Relaxed surfaces of MgCa3O4 (Pm-3m)

Miller indices refer to the conventional cell with roughly a = 4.7 Å. A slab's termination, or an adsorbate's site, needn't be the most stable one. Unless it was free, the lattice is the bulk crystal's, which may come from another functional.

A (100) slab (9 Ca, 3 Mg and 12 O atoms), relaxed in r2SCAN with the first 8 atoms held:
24
Lattice="4.6851 0 0 0 4.6851 0 0 0 26.7328" pbc="T T F"
Mg 0 0 12.195
O 2.343 0 12.195
O 0 2.343 12.195
Ca 2.343 2.343 12.195
O 0 0 14.538
Ca 2.343 0 14.538
Ca 0 2.343 14.538
O 2.343 2.343 14.538
Ca 2.343 2.343 7.41
O 2.343 0 7.551
O 0 2.343 7.551
Mg 0 0 7.75
O 2.343 2.343 9.82
O 0 0 9.88
Ca 2.343 0 9.854
Ca 0 2.343 9.854
Mg 0 0 16.884
O 2.343 0 16.88
O 0 2.343 16.88
Ca 2.343 2.343 16.873
O 0 0 18.962
Ca 2.343 0 19.173
Ca 0 2.343 19.173
O 2.343 2.343 19.272

A (110) slab (12 Ca, 4 Mg and 16 O atoms), relaxed in r2SCAN with the first 12 atoms held:
32
Lattice="4.6851 0 0 0 6.6257 0 0 0 28.2715" pbc="T T F"
Mg 0 0 12.479
O 2.343 0 12.479
Ca 0 3.313 12.479
O 2.343 3.313 12.479
O 0 1.656 14.136
Ca 2.343 1.656 14.136
O 0 4.969 14.136
Ca 2.343 4.969 14.136
Ca 0 0 15.792
O 2.343 0 15.792
Mg 0 3.313 15.792
O 2.343 3.313 15.792
Ca 2.343 4.762 7.635
O 0 4.701 7.805
O 2.343 6.522 9.074
Ca 0 6.6 9.071
O 2.343 3.402 9.299
Mg 0 3.527 9.409
O 0 1.796 10.632
Ca 2.343 1.658 10.667
Ca 2.343 5.023 10.872
O 0 5.118 10.915
Ca 2.343 1.71 17.399
O 0 1.805 17.356
Ca 2.343 4.971 17.604
O 0 5.109 17.639
Mg 0 0.214 18.862
O 2.343 0.089 18.973
O 2.343 3.209 19.197
Ca 0 3.287 19.2
O 0 1.388 20.467
Ca 2.343 1.449 20.636

A (310) slab (21 Ca, 7 Mg and 28 O atoms), relaxed in r2SCAN with the first 20 atoms held:
56
Lattice="4.6851 0 0 0 14.8156 0 0 0 25.3909" pbc="T T F"
Ca 0 4.445 11.214
O 2.343 4.445 11.214
Mg 0 11.853 11.214
O 2.343 11.853 11.214
O 0 2.222 11.955
Ca 2.343 2.222 11.955
O 0 9.63 11.955
Ca 2.343 9.63 11.955
Ca 0 0 12.695
O 2.343 0 12.695
Mg 0 7.408 12.695
O 2.343 7.408 12.695
O 0 5.185 13.436
Ca 2.343 5.185 13.436
O 0 12.593 13.436
Ca 2.343 12.593 13.436
Mg 0 2.963 14.177
O 2.343 2.963 14.177
Ca 0 10.371 14.177
O 2.343 10.371 14.177
Ca 2.343 0.594 7.546
O 0 0.693 7.747
O 2.343 13.316 8.213
O 2.343 5.759 8.285
Ca 0 13.306 8.34
Mg 0 5.625 8.53
O 0 3.69 9.037
Ca 2.343 3.698 8.994
Ca 2.343 11.134 9.045
O 0 11.179 9.218
Mg 0 1.611 9.527
O 2.343 1.488 9.636
Ca 0 8.976 9.735
O 2.343 8.969 9.738
O 0 6.654 10.297
Ca 2.343 6.744 10.329
O 0 13.923 10.547
Ca 2.343 14.07 10.507
O 0 8.123 14.809
Ca 2.343 8.158 14.875
O 0 0.449 15.125
Ca 2.343 0.614 15.1
Mg 0 13.165 15.427
O 2.343 13.231 15.603
Ca 0 5.929 15.802
O 2.343 5.946 15.889
O 0 3.54 16.122
Ca 2.343 3.648 16.33
O 0 11.11 16.355
Ca 2.343 11.188 16.485
Mg 0 8.974 16.849
O 2.343 9.022 17.003
Ca 0 1.528 17.155
O 2.343 1.615 17.197
O 0 7.204 17.77
Ca 2.343 7.1 17.934

A (210) slab (15 Ca, 5 Mg and 20 O atoms), relaxed in r2SCAN with the first 16 atoms held:
40
Lattice="4.6851 0 0 0 10.4762 0 0 0 24.4486" pbc="T T F"
O 0 4.19 10.653
Ca 2.343 4.19 10.653
Ca 0 9.429 10.653
O 2.343 9.429 10.653
Mg 0 2.095 11.7
O 2.343 2.095 11.7
O 0 7.333 11.7
Ca 2.343 7.333 11.7
O 0 0 12.748
Ca 2.343 0 12.748
Ca 0 5.238 12.748
O 2.343 5.238 12.748
O 0 3.143 13.796
Ca 2.343 3.143 13.796
Mg 0 8.381 13.796
O 2.343 8.381 13.796
Ca 2.343 5.187 7.541
O 2.343 10.338 7.577
O 0 5.298 7.708
Mg 0 10.229 7.835
O 2.343 3.24 8.54
Ca 0 3.229 8.561
O 0 8.394 8.609
Ca 2.343 8.386 8.563
O 0 1.02 9.449
Mg 0 6.364 9.424
Ca 2.343 1.101 9.463
O 2.343 6.301 9.517
Ca 0 1.04 14.991
O 0 6.117 15.02
Ca 2.343 6.256 14.989
O 2.343 1.074 15.053
Mg 0 4.101 15.636
O 0 9.23 15.643
O 2.343 4.182 15.777
Ca 2.343 9.365 15.833
O 0 2.498 16.82
Ca 0 7.39 16.943
Ca 2.343 2.437 16.978
O 2.343 7.478 16.979
